Relaxed structures: P63mc BeO(11-20) on I23 Bi12SiO20(100)

5 cells of BeO(11-20) on 1 of Bi12SiO20(100), with [1-10-2] along [001]; the film is strained by +3.1% and −3.3% in the plane and +0.6% along its normal. The learned potential PET-MAD placed the film on the substrate, for up to three pairs of terminations. DFT then relaxed up to 6 Å on each side of the interface, with the rest of the substrate held and the rest of the film rigid, and the same atoms of each slab alone.

The interface (120 Be, 48 Bi, 200 O and 4 Si atoms), relaxed in r2SCAN+rVV10:
372
Lattice="10.0701 0 0 0 10.0701 0 0 0 50.4" pbc="T T F"
O 1.05 0.925 7.362
O 9.021 9.145 7.366
O 3.871 2.192 8.137
Bi 1.942 2.804 8.065
Bi 8.13 7.266 8.069
O 6.205 7.884 8.14
Si 0.003 10.068 8.181
Bi 8.55 3.182 8.454
Bi 1.527 6.895 8.457
O 6.724 2.287 8.629
O 3.35 7.792 8.63
O 9.204 1.03 9.152
O 0.873 9.037 9.156
O 2.469 4.995 9.272
O 7.609 5.076 9.274
Bi 5.146 3.193 9.718
Bi 4.928 6.878 9.716
Bi 3.289 0.095 9.781
Bi 6.779 9.98 9.779
O 1.922 2.064 10.071
O 8.147 8.005 10.075
O 9.557 3.497 10.386
O 0.516 6.58 10.389
O 4.959 1.317 10.656
O 5.113 8.755 10.655
Bi 0.151 1.693 11.323
O 6.861 3.217 11.306
Bi 8.045 4.952 11.346
Bi 2.028 5.126 11.343
O 3.216 6.858 11.3
Bi 9.917 8.382 11.322
O 7.594 0.161 11.739
O 2.476 9.911 11.741
O 4.025 4.117 12.178
O 6.045 5.954 12.182
Bi 6.794 1.828 12.972
O 1.341 2.559 12.985
O 8.729 7.511 12.985
Bi 3.276 8.242 12.972
Si 5.035 5.035 13.118
Bi 3.276 1.828 13.264
O 8.729 2.559 13.251
O 1.341 7.511 13.251
Bi 6.794 8.242 13.264
O 5.988 4.082 14.071
O 4.082 5.988 14.071
O 2.476 0.133 14.459
O 7.594 9.937 14.459
Bi 9.924 1.759 14.946
Bi 1.828 4.889 14.877
Bi 8.242 5.181 14.877
Bi 0.146 8.312 14.946
O 3.048 3.048 15.105
O 7.022 7.022 15.105
O 5.168 1.341 15.594
O 4.902 8.729 15.594
O 0.133 3.695 15.677
O 9.937 6.376 15.677
O 8.083 1.987 16.166
O 1.987 8.083 16.166
Bi 4.889 3.276 16.325
Bi 5.181 6.794 16.325
Bi 6.863 0.146 16.395
Bi 3.207 9.924 16.395
O 7.511 4.902 16.813
O 2.559 5.168 16.813
O 0.953 0.953 17.2
O 9.117 9.117 17.2
O 3.695 2.476 18.02
Bi 8.312 3.207 18.007
Bi 1.759 6.863 18.007
O 6.376 7.594 18.02
Si 0 0 18.153
O 6.376 2.476 18.286
Bi 1.759 3.207 18.299
Bi 8.311 6.863 18.299
O 3.695 7.594 18.286
O 9.117 0.953 19.106
O 0.953 9.117 19.106
O 2.559 4.902 19.494
O 7.511 5.168 19.494
Bi 3.207 0.146 19.912
Bi 6.863 9.924 19.912
Bi 5.181 3.276 19.981
Bi 4.889 6.794 19.981
O 1.987 1.987 20.14
O 8.083 8.083 20.14
O 9.937 3.695 20.629
O 0.133 6.376 20.629
O 4.902 1.341 20.712
O 5.168 8.729 20.712
O 7.022 3.048 21.201
O 3.048 7.022 21.201
Bi 0.146 1.759 21.36
Bi 8.242 4.889 21.43
Bi 1.828 5.181 21.43
Bi 9.924 8.311 21.36
O 2.372 9.87 21.769
O 7.616 0.207 21.852
O 4.238 4.028 22.12
O 5.933 6.147 22.148
O 8.7 7.468 22.939
Bi 6.756 1.853 23.018
O 1.329 2.658 22.955
Si 5.093 5.054 23.051
Bi 3.19 8.254 23.119
Bi 3.112 1.686 23.159
Bi 6.814 8.249 23.15
O 8.649 2.473 23.678
O 1.402 7.298 23.718
O 6.235 4.273 23.931
O 4.018 5.809 24.032
O 2.214 0.02 24.291
O 7.324 10.063 24.701
O 6.947 7.188 25.047
Bi 8.102 5.431 25.207
O 3.167 2.384 25.253
O 4.464 8.986 25.313
Bi 9.357 1.506 25.518
Bi 0.746 7.884 25.714
Bi 1.989 4.249 25.78
Bi 5.68 3.103 26.127
Bi 4.605 6.514 26.073
Bi 3.032 0.383 26.283
O 9.801 6.2 26.437
Bi 6.345 9.306 26.385
O 7.801 2.258 26.635
O 0.597 2.897 26.594
O 2.508 7.074 26.606
O 6.682 5.011 26.712
O 3.958 4.44 26.792
O 5.016 0.926 26.871
Be 0.498 3.623 28.144
O 1.829 4.587 28.127
Be 9.282 5.955 28.145
O 9.897 0.635 28.25
Be 7.404 1.96 28.197
Be 6.741 5.72 28.225
Be 2.591 7.695 28.173
O 1.155 8.442 28.246
O 3.271 2.303 28.27
O 5.917 2.707 28.31
Be 3.322 3.906 28.252
O 9.208 4.398 28.264
O 5.24 6.454 28.347
O 7.901 6.777 28.254
O 3.869 8.717 28.298
O 7.283 0.335 28.352
Be 4.724 1.63 28.35
Be 1.119 9.931 28.543
Be 8.687 9.848 28.593
Be 5.136 7.933 28.672
Be 2.348 1.969 29.533
O 0.834 2.698 29.531
Be 8.387 3.992 29.521
Be 1.636 5.593 29.453
O 0.162 6.374 29.506
O 2.822 6.71 29.505
O 2.164 0.341 29.597
O 4.88 0.675 29.63
Be 9.724 1.656 29.568
O 8.227 2.358 29.562
Be 5.709 3.662 29.587
O 4.178 4.361 29.573
O 6.874 4.75 29.57
Be 4.319 5.943 29.586
Be 7.727 7.615 29.564
Be 0.324 7.942 29.564
O 8.902 8.74 29.64
Be 3.672 9.661 29.6
Be 6.373 10.025 29.647
O 6.204 8.425 29.661
O 9.901 0.701 30.94
Be 7.387 1.971 30.93
O 3.168 2.348 30.936
O 5.875 2.721 30.939
Be 0.651 3.622 30.893
Be 3.334 3.957 30.925
O 9.215 4.363 30.931
O 1.838 4.723 30.886
Be 6.708 5.635 30.926
Be 9.399 5.96 30.892
O 5.168 6.383 30.95
O 7.891 6.738 30.945
Be 2.657 7.618 30.907
O 1.158 8.386 30.928
O 7.218 0.352 30.975
Be 4.683 1.621 30.956
Be 5.357 7.983 31.017
O 3.845 8.736 30.95
Be 8.72 9.665 31.003
Be 1.329 10.001 30.978
O 2.167 0.337 32.293
O 4.861 0.695 32.294
Be 9.723 1.623 32.289
Be 2.336 1.957 32.281
O 8.213 2.358 32.287
O 0.838 2.718 32.274
Be 5.696 3.626 32.286
Be 8.388 3.97 32.275
O 4.173 4.361 32.283
O 6.876 4.73 32.286
Be 1.659 5.621 32.259
Be 4.343 5.967 32.291
O 0.153 6.372 32.269
O 2.841 6.731 32.274
Be 7.719 7.636 32.289
Be 0.333 7.973 32.285
O 6.202 8.398 32.311
O 8.899 8.746 32.307
Be 3.675 9.66 32.294
Be 6.366 10.013 32.304
O 7.2 0.335 33.636
O 9.899 0.696 33.637
Be 4.686 1.608 33.637
Be 7.374 1.947 33.636
O 3.172 2.349 33.636
O 5.872 2.71 33.637
Be 0.658 3.622 33.637
Be 3.346 3.962 33.636
O 9.214 4.363 33.636
O 1.843 4.724 33.637
Be 6.7 5.636 33.637
Be 9.388 5.976 33.636
O 5.186 6.377 33.636
O 7.885 6.738 33.637
Be 2.672 7.65 33.637
Be 5.36 7.989 33.636
O 1.158 8.391 33.636
O 3.857 8.752 33.637
Be 8.714 9.664 33.637
Be 1.332 10.004 33.636
O 2.165 0.335 34.988
O 4.864 0.696 34.99
Be 9.721 1.608 34.99
Be 2.339 1.947 34.989
O 8.207 2.349 34.988
O 0.836 2.71 34.99
Be 5.693 3.622 34.99
Be 8.381 3.962 34.989
O 4.179 4.363 34.988
O 6.878 4.724 34.99
Be 1.665 5.636 34.99
Be 4.353 5.976 34.989
O 0.151 6.377 34.988
O 2.85 6.738 34.99
Be 7.707 7.65 34.99
Be 0.325 7.989 34.989
O 6.193 8.391 34.988
O 8.893 8.752 34.99
Be 3.679 9.664 34.99
Be 6.367 10.004 34.989
O 7.2 0.335 36.341
O 9.899 0.696 36.342
Be 4.686 1.608 36.342
Be 7.374 1.947 36.341
O 3.172 2.349 36.341
O 5.872 2.71 36.342
Be 0.658 3.622 36.342
Be 3.346 3.962 36.341
O 9.214 4.363 36.341
O 1.843 4.724 36.342
Be 6.7 5.636 36.342
Be 9.388 5.976 36.341
O 5.186 6.377 36.341
O 7.885 6.738 36.342
Be 2.672 7.65 36.342
Be 5.36 7.989 36.341
O 1.158 8.391 36.341
O 3.857 8.752 36.342
Be 8.714 9.664 36.342
Be 1.332 10.004 36.341
O 2.165 0.335 37.693
O 4.864 0.696 37.695
Be 9.721 1.608 37.695
Be 2.339 1.947 37.694
O 8.207 2.349 37.693
O 0.836 2.71 37.695
Be 5.693 3.622 37.695
Be 8.381 3.962 37.694
O 4.179 4.363 37.693
O 6.878 4.724 37.695
Be 1.665 5.636 37.695
Be 4.353 5.976 37.694
O 0.151 6.377 37.693
O 2.85 6.738 37.695
Be 7.707 7.65 37.695
Be 0.325 7.989 37.694
O 6.193 8.391 37.693
O 8.893 8.752 37.695
Be 3.679 9.664 37.695
Be 6.367 10.004 37.694
O 7.2 0.335 39.046
O 9.899 0.696 39.047
Be 4.686 1.608 39.047
Be 7.374 1.947 39.046
O 3.172 2.349 39.046
O 5.872 2.71 39.047
Be 0.658 3.622 39.047
Be 3.346 3.962 39.046
O 9.214 4.363 39.046
O 1.843 4.724 39.047
Be 6.7 5.636 39.047
Be 9.388 5.976 39.046
O 5.186 6.377 39.046
O 7.885 6.738 39.047
Be 2.672 7.65 39.047
Be 5.36 7.989 39.046
O 1.158 8.391 39.046
O 3.857 8.752 39.047
Be 8.714 9.664 39.047
Be 1.332 10.004 39.046
O 2.163 0.333 40.391
O 4.865 0.703 40.393
Be 9.72 1.612 40.376
Be 2.334 1.945 40.375
O 8.205 2.347 40.391
O 0.837 2.717 40.393
Be 5.692 3.626 40.376
Be 8.376 3.959 40.375
O 4.177 4.361 40.391
O 6.879 4.731 40.393
Be 1.665 5.64 40.376
Be 4.348 5.973 40.375
O 0.149 6.375 40.391
O 2.851 6.745 40.393
Be 7.707 7.654 40.376
Be 0.32 7.987 40.375
O 6.191 8.389 40.391
O 8.893 8.759 40.393
Be 3.678 9.668 40.376
Be 6.362 10.001 40.375
O 7.201 0.337 41.753
O 9.9 0.699 41.753
Be 4.697 1.619 41.783
Be 7.372 1.934 41.783
O 3.173 2.351 41.753
O 5.872 2.713 41.753
Be 0.669 3.633 41.783
Be 3.344 3.948 41.783
O 9.215 4.365 41.753
O 1.844 4.727 41.753
Be 6.711 5.647 41.783
Be 9.386 5.962 41.783
O 5.187 6.379 41.753
O 7.886 6.741 41.753
Be 2.683 7.661 41.783
Be 5.358 7.976 41.783
O 1.159 8.393 41.753
O 3.858 8.755 41.753
Be 8.725 9.675 41.783
Be 1.33 9.99 41.783
Be 9.681 1.808 42.881
Be 2.155 1.863 42.883
Be 5.653 3.822 42.881
Be 8.197 3.877 42.883
Be 1.625 5.836 42.881
Be 4.169 5.891 42.883
Be 7.667 7.85 42.881
Be 0.141 7.905 42.883
Be 3.639 9.864 42.881
Be 6.183 9.919 42.883
O 2.219 0.343 43.059
O 4.893 0.655 43.061
O 8.261 2.357 43.059
O 0.865 2.669 43.061
O 4.233 4.371 43.059
O 6.907 4.683 43.061
O 0.205 6.385 43.059
O 2.879 6.697 43.061
O 6.247 8.399 43.059
O 8.921 8.711 43.061

The strained slab of P63mc BeO(11-20) alone (120 Be and 120 O atoms), relaxed in r2SCAN+rVV10:
240
Lattice="10.0701 0 0 0 10.0701 0 0 0 28" pbc="T T F"
O 7.253 0.343 6.596
O 9.925 0.652 6.596
O 3.225 2.357 6.596
O 5.897 2.666 6.596
O 9.267 4.371 6.596
O 1.869 4.68 6.596
O 5.239 6.385 6.596
O 7.911 6.694 6.596
O 1.211 8.399 6.596
O 3.883 8.708 6.596
Be 4.643 1.806 6.77
Be 7.189 1.863 6.77
Be 0.615 3.82 6.77
Be 3.161 3.877 6.77
Be 6.657 5.834 6.77
Be 9.203 5.891 6.77
Be 2.629 7.848 6.77
Be 5.175 7.905 6.77
Be 1.147 9.919 6.77
Be 8.671 9.862 6.77
O 2.164 0.336 7.904
O 4.863 0.699 7.904
Be 9.733 1.615 7.869
Be 2.339 1.933 7.869
O 8.206 2.35 7.904
O 0.836 2.713 7.904
Be 5.705 3.629 7.869
Be 8.381 3.947 7.869
O 4.178 4.364 7.904
O 6.878 4.727 7.904
Be 1.677 5.644 7.869
Be 4.353 5.961 7.869
O 0.15 6.378 7.904
O 2.849 6.741 7.904
Be 7.719 7.658 7.869
Be 0.325 7.975 7.869
O 6.192 8.392 7.904
O 8.891 8.755 7.904
Be 3.691 9.672 7.869
Be 6.367 9.989 7.869
O 7.197 0.334 9.269
O 9.898 0.702 9.27
Be 4.686 1.609 9.284
Be 7.372 1.946 9.283
O 3.169 2.348 9.269
O 5.87 2.716 9.27
Be 0.658 3.623 9.283
Be 3.344 3.96 9.283
O 9.211 4.362 9.27
O 1.842 4.73 9.27
Be 6.7 5.637 9.284
Be 9.386 5.974 9.283
O 5.183 6.376 9.27
O 7.884 6.744 9.27
Be 2.672 7.651 9.284
Be 5.358 7.988 9.283
O 1.155 8.39 9.269
O 3.856 8.758 9.27
Be 8.714 9.665 9.284
Be 1.33 10.002 9.283
O 2.167 0.336 10.619
O 4.864 0.697 10.62
Be 9.723 1.607 10.616
Be 2.34 1.947 10.615
O 8.209 2.35 10.619
O 0.836 2.711 10.62
Be 5.695 3.62 10.616
Be 8.382 3.961 10.615
O 4.181 4.364 10.619
O 6.878 4.725 10.62
Be 1.666 5.634 10.616
Be 4.354 5.975 10.615
O 0.153 6.378 10.619
O 2.85 6.739 10.62
Be 7.708 7.648 10.616
Be 0.326 7.989 10.615
O 6.195 8.393 10.619
O 8.892 8.753 10.62
Be 3.68 9.662 10.616
Be 6.368 10.003 10.615
O 7.201 0.335 11.966
O 9.9 0.697 11.968
Be 4.687 1.609 11.968
Be 7.375 1.948 11.967
O 3.173 2.349 11.966
O 5.872 2.711 11.968
Be 0.659 3.623 11.968
Be 3.347 3.962 11.967
O 9.215 4.363 11.966
O 1.844 4.725 11.968
Be 6.701 5.637 11.968
Be 9.389 5.976 11.967
O 5.187 6.377 11.966
O 7.886 6.739 11.968
Be 2.673 7.651 11.968
Be 5.361 7.99 11.967
O 1.159 8.391 11.966
O 3.858 8.753 11.968
Be 8.715 9.665 11.968
Be 1.333 10.004 11.967
O 2.166 0.335 13.319
O 4.865 0.697 13.32
Be 9.722 1.609 13.32
Be 2.34 1.948 13.319
O 8.208 2.349 13.319
O 0.837 2.711 13.32
Be 5.694 3.623 13.32
Be 8.382 3.962 13.319
O 4.18 4.363 13.319
O 6.879 4.725 13.32
Be 1.666 5.637 13.32
Be 4.354 5.976 13.319
O 0.152 6.377 13.319
O 2.851 6.739 13.32
Be 7.708 7.651 13.32
Be 0.326 7.99 13.319
O 6.194 8.391 13.319
O 8.893 8.753 13.32
Be 3.68 9.665 13.32
Be 6.368 10.004 13.319
O 7.201 0.335 14.671
O 9.9 0.697 14.673
Be 4.687 1.609 14.673
Be 7.375 1.948 14.672
O 3.173 2.349 14.671
O 5.872 2.711 14.673
Be 0.659 3.623 14.673
Be 3.347 3.962 14.672
O 9.215 4.363 14.671
O 1.844 4.725 14.673
Be 6.701 5.637 14.673
Be 9.389 5.976 14.672
O 5.187 6.377 14.671
O 7.886 6.739 14.673
Be 2.673 7.651 14.673
Be 5.361 7.99 14.672
O 1.159 8.391 14.671
O 3.858 8.753 14.673
Be 8.715 9.665 14.673
Be 1.333 10.004 14.672
O 2.166 0.335 16.024
O 4.865 0.697 16.026
Be 9.722 1.609 16.026
Be 2.34 1.948 16.024
O 8.208 2.349 16.024
O 0.837 2.711 16.026
Be 5.694 3.623 16.026
Be 8.382 3.962 16.024
O 4.18 4.363 16.024
O 6.879 4.725 16.026
Be 1.666 5.637 16.026
Be 4.354 5.976 16.024
O 0.152 6.377 16.024
O 2.851 6.739 16.026
Be 7.708 7.651 16.026
Be 0.326 7.99 16.024
O 6.194 8.391 16.024
O 8.893 8.753 16.026
Be 3.68 9.665 16.026
Be 6.368 10.004 16.024
O 7.201 0.335 17.376
O 9.9 0.697 17.378
Be 4.687 1.609 17.378
Be 7.375 1.948 17.377
O 3.173 2.349 17.376
O 5.872 2.711 17.378
Be 0.659 3.623 17.378
Be 3.347 3.962 17.377
O 9.215 4.363 17.376
O 1.844 4.725 17.378
Be 6.701 5.637 17.378
Be 9.389 5.976 17.377
O 5.187 6.377 17.376
O 7.886 6.739 17.378
Be 2.673 7.651 17.378
Be 5.361 7.99 17.377
O 1.159 8.391 17.376
O 3.858 8.753 17.378
Be 8.715 9.665 17.378
Be 1.333 10.004 17.377
O 2.163 0.333 18.721
O 4.865 0.703 18.723
Be 9.721 1.613 18.706
Be 2.335 1.945 18.706
O 8.205 2.347 18.721
O 0.837 2.717 18.723
Be 5.693 3.627 18.706
Be 8.377 3.959 18.706
O 4.177 4.361 18.721
O 6.879 4.731 18.723
Be 1.665 5.641 18.706
Be 4.349 5.973 18.706
O 0.149 6.375 18.721
O 2.851 6.745 18.723
Be 7.707 7.655 18.706
Be 0.321 7.987 18.706
O 6.191 8.389 18.721
O 8.893 8.759 18.723
Be 3.679 9.669 18.706
Be 6.363 10.002 18.706
O 7.201 0.337 20.083
O 9.901 0.699 20.084
Be 4.697 1.619 20.114
Be 7.373 1.935 20.114
O 3.173 2.351 20.083
O 5.873 2.713 20.084
Be 0.669 3.633 20.114
Be 3.345 3.949 20.114
O 9.216 4.365 20.083
O 1.845 4.727 20.084
Be 6.711 5.647 20.114
Be 9.387 5.963 20.114
O 5.187 6.379 20.083
O 7.887 6.741 20.084
Be 2.683 7.661 20.114
Be 5.359 7.977 20.114
O 1.159 8.393 20.083
O 3.859 8.755 20.084
Be 8.726 9.675 20.114
Be 1.331 9.991 20.114
Be 9.681 1.808 21.212
Be 2.155 1.863 21.213
Be 5.653 3.822 21.212
Be 8.197 3.877 21.213
Be 1.625 5.836 21.212
Be 4.169 5.891 21.213
Be 0.141 7.905 21.213
Be 7.667 7.85 21.212
Be 3.639 9.864 21.212
Be 6.183 9.919 21.213
O 2.22 0.343 21.39
O 4.894 0.655 21.392
O 8.262 2.357 21.39
O 0.865 2.669 21.392
O 4.234 4.371 21.39
O 6.907 4.683 21.392
O 0.206 6.385 21.39
O 2.879 6.697 21.392
O 6.248 8.399 21.39
O 8.921 8.711 21.392

The interface (120 Be, 48 Bi, 200 O and 4 Si atoms), relaxed in r2SCAN+rVV10:
372
Lattice="10.0701 0 0 0 10.0701 0 0 0 50.4" pbc="T T F"
O 3.43 5.036 7.361
O 6.629 5.035 7.353
Bi 5.091 3.385 7.801
Bi 4.966 6.693 7.802
Bi 3.247 0.26 7.858
Bi 6.817 9.823 7.853
O 2.206 2.104 8.178
O 7.863 7.978 8.164
O 9.871 3.733 8.302
O 0.202 6.356 8.285
O 4.95 1.27 8.524
O 5.116 8.808 8.515
Bi 8.121 4.931 8.863
Bi 1.935 5.154 8.869
O 6.984 3.032 8.998
O 3.082 7.051 8.996
Bi 0.284 1.905 9.11
Bi 9.781 8.179 9.103
O 7.598 0.174 9.723
O 2.467 9.903 9.726
O 4.301 3.952 9.832
O 5.77 6.122 9.828
Bi 6.812 1.932 10.829
Si 5.035 5.039 10.845
Bi 3.257 8.147 10.83
O 1.314 2.554 10.877
O 8.752 7.517 10.868
Bi 3.248 1.754 11.133
O 8.755 2.581 11.128
O 1.312 7.495 11.124
Bi 6.82 8.319 11.134
O 6.081 4.226 11.797
O 3.986 5.856 11.789
O 2.44 0.165 12.358
O 7.633 9.905 12.359
Bi 1.828 4.889 12.735
Bi 8.242 5.181 12.735
Bi 9.924 1.759 12.804
Bi 0.146 8.312 12.804
O 3.048 3.048 12.963
O 7.022 7.022 12.963
O 5.168 1.341 13.452
O 0.133 3.695 13.535
O 9.937 6.376 13.535
O 4.902 8.729 13.452
O 8.083 1.987 14.024
O 1.987 8.083 14.024
Bi 4.889 3.276 14.183
Bi 5.181 6.794 14.183
Bi 6.863 0.146 14.252
Bi 3.207 9.924 14.252
O 7.511 4.902 14.67
O 2.559 5.168 14.67
O 0.953 0.953 15.058
O 9.117 9.117 15.058
O 3.695 2.476 15.878
Bi 8.312 3.207 15.865
Bi 1.759 6.863 15.865
O 6.376 7.594 15.878
Si 0 0 16.011
O 6.376 2.476 16.144
O 3.695 7.594 16.144
Bi 1.759 3.207 16.157
Bi 8.311 6.863 16.157
O 9.117 0.953 16.964
O 0.953 9.117 16.964
O 2.559 4.902 17.351
O 7.511 5.168 17.351
Bi 3.207 0.146 17.77
Bi 5.181 3.276 17.839
Bi 4.889 6.794 17.839
Bi 6.863 9.924 17.77
O 1.987 1.987 17.998
O 8.083 8.083 17.998
O 9.937 3.695 18.487
O 0.133 6.376 18.487
O 4.902 1.341 18.57
O 5.168 8.729 18.57
O 7.022 3.048 19.059
O 3.048 7.022 19.059
Bi 0.146 1.759 19.218
Bi 9.924 8.311 19.218
Bi 8.242 4.889 19.287
Bi 1.828 5.181 19.287
O 7.594 0.133 19.705
O 2.476 9.937 19.705
O 4.082 4.082 20.093
O 5.988 5.988 20.093
Bi 6.794 1.828 20.9
O 1.341 2.559 20.913
O 8.729 7.511 20.913
Bi 3.276 8.242 20.9
Si 5.035 5.035 21.046
Bi 3.276 1.828 21.192
O 8.729 2.559 21.179
O 1.341 7.511 21.179
Bi 6.794 8.242 21.192
O 6.031 4.12 21.997
O 4.032 5.968 21.979
O 7.549 9.921 22.396
O 2.461 0.205 22.453
Bi 9.908 1.731 22.836
O 3.172 3.241 22.841
Bi 2.032 5.021 22.78
Bi 8.03 5.118 22.81
Bi 0.171 8.38 22.828
O 6.88 6.897 22.953
O 5.051 1.325 23.478
O 4.942 8.761 23.639
O 0.453 3.57 23.712
O 9.647 6.529 23.673
O 8.073 2.049 24.027
O 1.996 8.086 24.09
Bi 6.74 0.137 24.361
Bi 4.831 3.229 24.41
Bi 3.273 10.028 24.397
Bi 5.226 6.906 24.596
O 2.515 5.158 24.847
O 7.609 4.94 24.891
O 9.288 8.972 24.962
O 0.613 1.184 25.108
O 3.238 2.343 25.501
Bi 1.444 3.309 25.675
Bi 8.65 6.829 25.68
O 6.799 7.706 25.737
O 6.109 2.109 25.889
Si 9.958 0.005 25.977
Bi 8.021 2.801 26.057
Bi 1.958 7.244 26.086
O 3.921 7.952 26.251
O 8.691 0.658 26.788
O 1.054 9.29 26.793
Be 4.087 7.879 28.068
Be 8.112 9.997 28.145
Be 1.826 9.387 28.218
O 2.842 0.53 28.291
O 0.56 1.946 28.302
O 6.897 2.602 28.334
O 4.526 3.889 28.303
O 0.815 4.595 28.299
O 8.526 5.905 28.303
O 4.87 6.516 28.279
O 2.5 7.884 28.32
O 8.825 8.535 28.267
O 6.536 9.981 28.252
Be 5.966 1.316 28.368
Be 2.079 1.804 28.523
Be 6.028 3.86 28.54
Be 4.007 5.308 28.53
Be 7.939 7.35 28.541
Be 10.056 3.326 28.573
Be 10.05 5.861 28.565
Be 3.802 0.295 29.516
Be 9.803 8.432 29.549
O 4.526 8.872 29.509
Be 6.112 9.103 29.507
O 8.559 0.846 29.578
Be 0.073 0.99 29.565
O 4.898 1.525 29.571
Be 7.84 2.33 29.617
O 2.521 2.858 29.624
Be 4.114 2.993 29.584
O 8.924 3.544 29.632
Be 1.803 4.376 29.614
O 6.529 4.865 29.638
Be 8.11 5.025 29.623
O 2.877 5.54 29.62
Be 5.77 6.41 29.585
O 0.489 6.878 29.622
Be 2.114 7.068 29.604
O 6.872 7.563 29.635
O 0.839 9.585 29.576
Be 8.139 0.007 30.927
Be 4.124 8.075 30.901
Be 1.764 9.406 30.932
O 6.528 9.902 30.946
O 2.881 0.51 30.953
Be 5.794 1.33 30.957
O 0.5 1.843 30.967
Be 2.116 1.996 30.994
O 6.905 2.526 30.974
Be 9.836 3.348 31.016
O 4.525 3.848 30.974
Be 6.13 4.021 31.009
O 0.864 4.542 30.973
Be 3.789 5.371 31
O 8.548 5.869 30.973
Be 0.089 6.054 31.005
O 4.88 6.554 30.969
Be 7.796 7.405 30.995
O 2.508 7.888 30.96
O 8.909 8.571 30.956
Be 3.779 0.326 32.299
O 8.55 0.834 32.305
Be 0.09 1 32.308
O 4.885 1.518 32.309
Be 7.808 2.337 32.318
O 2.511 2.851 32.32
Be 4.123 3.013 32.317
O 8.91 3.534 32.323
Be 1.773 4.364 32.324
O 6.538 4.869 32.324
Be 8.144 5.038 32.323
O 2.869 5.55 32.32
Be 5.787 6.39 32.313
O 0.497 6.884 32.32
Be 2.112 7.066 32.309
O 6.895 7.566 32.322
Be 9.819 8.406 32.304
O 4.522 8.89 32.293
Be 6.127 9.076 32.295
O 0.859 9.578 32.305
Be 8.149 0.003 33.662
O 2.87 0.514 33.663
Be 5.796 1.343 33.663
O 0.494 1.843 33.661
Be 2.107 2.017 33.662
O 6.898 2.528 33.663
Be 9.824 3.357 33.663
O 4.522 3.857 33.661
Be 6.135 4.031 33.662
O 0.856 4.542 33.663
Be 3.782 5.371 33.663
O 8.551 5.871 33.661
Be 0.093 6.045 33.662
O 4.884 6.556 33.663
Be 7.81 7.385 33.663
O 2.509 7.885 33.661
Be 4.121 8.059 33.662
O 8.912 8.57 33.663
Be 1.768 9.399 33.663
O 6.537 9.899 33.661
Be 3.782 0.336 35.016
O 8.551 0.836 35.014
Be 0.093 1.01 35.014
O 4.884 1.521 35.016
Be 7.81 2.35 35.016
O 2.509 2.85 35.014
Be 4.121 3.024 35.014
O 8.912 3.535 35.016
Be 1.768 4.364 35.016
O 6.537 4.864 35.014
Be 8.149 5.038 35.014
O 2.87 5.549 35.016
Be 5.796 6.378 35.016
O 0.494 6.878 35.014
Be 2.107 7.052 35.014
O 6.898 7.563 35.016
Be 9.824 8.392 35.016
O 4.522 8.892 35.014
Be 6.135 9.066 35.014
O 0.856 9.577 35.016
Be 8.149 0.003 36.367
O 2.87 0.514 36.368
Be 5.796 1.343 36.368
O 0.494 1.843 36.366
Be 2.107 2.017 36.367
O 6.898 2.528 36.368
Be 9.824 3.357 36.368
O 4.522 3.857 36.366
Be 6.135 4.031 36.367
O 0.856 4.542 36.368
Be 3.782 5.371 36.368
O 8.551 5.871 36.366
Be 0.093 6.045 36.367
O 4.884 6.556 36.368
Be 7.81 7.385 36.368
O 2.509 7.885 36.366
Be 4.121 8.059 36.367
O 8.912 8.57 36.368
Be 1.768 9.399 36.368
O 6.537 9.899 36.366
Be 3.782 0.336 37.721
O 8.551 0.836 37.719
Be 0.093 1.01 37.719
O 4.884 1.521 37.721
Be 7.81 2.35 37.721
O 2.509 2.85 37.719
Be 4.121 3.024 37.719
O 8.912 3.535 37.721
Be 1.768 4.364 37.721
O 6.537 4.864 37.719
Be 8.149 5.038 37.719
O 2.87 5.549 37.721
Be 5.796 6.378 37.721
O 0.494 6.878 37.719
Be 2.107 7.052 37.719
O 6.898 7.563 37.721
Be 9.824 8.392 37.721
O 4.522 8.892 37.719
Be 6.135 9.066 37.719
O 0.856 9.577 37.721
Be 8.149 0.003 39.072
O 2.87 0.514 39.073
Be 5.796 1.343 39.073
O 0.494 1.843 39.072
Be 2.107 2.017 39.072
O 6.898 2.528 39.073
Be 9.824 3.357 39.073
O 4.522 3.857 39.072
Be 6.135 4.031 39.072
O 0.856 4.542 39.073
Be 3.782 5.371 39.073
O 8.551 5.871 39.072
Be 0.093 6.045 39.072
O 4.884 6.556 39.073
Be 7.81 7.385 39.073
O 2.509 7.885 39.072
Be 4.121 8.059 39.072
O 8.912 8.57 39.073
Be 1.768 9.399 39.073
O 6.537 9.899 39.072
Be 3.786 0.335 40.401
O 8.548 0.834 40.417
Be 0.091 1.005 40.401
O 4.89 1.521 40.418
Be 7.814 2.349 40.401
O 2.506 2.848 40.417
Be 4.119 3.019 40.401
O 8.918 3.535 40.418
Be 1.772 4.363 40.401
O 6.534 4.862 40.417
Be 8.147 5.033 40.401
O 2.876 5.549 40.418
Be 5.8 6.377 40.401
O 0.492 6.876 40.417
Be 2.105 7.047 40.401
O 6.904 7.563 40.418
Be 9.828 8.391 40.401
O 4.52 8.89 40.417
Be 6.133 9.061 40.401
O 0.862 9.578 40.418
Be 8.136 0.001 41.809
O 2.872 0.515 41.778
Be 5.806 1.354 41.809
O 0.496 1.844 41.778
Be 2.094 2.015 41.809
O 6.9 2.529 41.778
Be 9.834 3.368 41.809
O 4.524 3.858 41.778
Be 6.122 4.029 41.809
O 0.858 4.543 41.778
Be 3.792 5.382 41.809
O 8.553 5.872 41.778
Be 0.08 6.043 41.809
O 4.886 6.557 41.778
Be 7.82 7.396 41.809
O 2.51 7.886 41.778
Be 4.108 8.057 41.809
O 8.914 8.571 41.778
Be 1.778 9.41 41.809
O 6.539 9.9 41.778
Be 3.981 0.296 42.907
Be 0.008 0.826 42.908
Be 8.009 2.31 42.907
Be 4.036 2.84 42.908
Be 1.967 4.324 42.907
Be 8.064 4.854 42.908
Be 5.995 6.338 42.907
Be 2.022 6.868 42.908
Be 10.023 8.352 42.907
Be 6.05 8.882 42.908
O 8.559 0.89 43.085
O 4.842 1.55 43.087
O 2.517 2.904 43.085
O 8.87 3.564 43.087
O 6.545 4.918 43.085
O 2.828 5.578 43.087
O 0.503 6.932 43.085
O 6.856 7.592 43.087
O 4.531 8.946 43.085
O 0.814 9.606 43.087
